Relaxed point defects in GdNiIn (P-62m)

Each is one defect in a periodic cell, named by the atoms that it adds and removes. Nearby atoms may have rearranged, and its site needn't be the most stable one. Unless it was free, the lattice is the bulk crystal's, which may come from another functional.

One interstitial H atom (Gd6HIn6Ni6, net moment 44.8 μB), relaxed in r2SCAN with the lattice free:
19
Lattice="3.7196 6.4425 0 3.7196 -6.4425 0 0 0 -7.6984" pbc="T T T"
In 0.98 -1.607 -5.793
In 5.613 -0.004 -5.793
In 0.965 1.624 -5.793
Ni 3.759 2.152 -5.83
Ni 3.759 -2.143 -5.649
H 3.759 -2.143 -3.863
Ni 0.04 0.005 -3.863
Gd 3.09 0.059 -3.863
Gd 5.907 2.619 -3.863
Gd 2.281 3.778 -3.863
Ni 3.759 -2.143 -2.077
In 0.98 -1.607 -1.933
In 5.613 -0.004 -1.933
In 0.965 1.624 -1.933
Ni 3.759 2.152 -1.895
Gd 2.256 -3.76 -0.014
Gd 5.912 -2.636 -0.014
Ni 0.04 0.005 -0.014
Gd 3.11 -0.032 -0.014
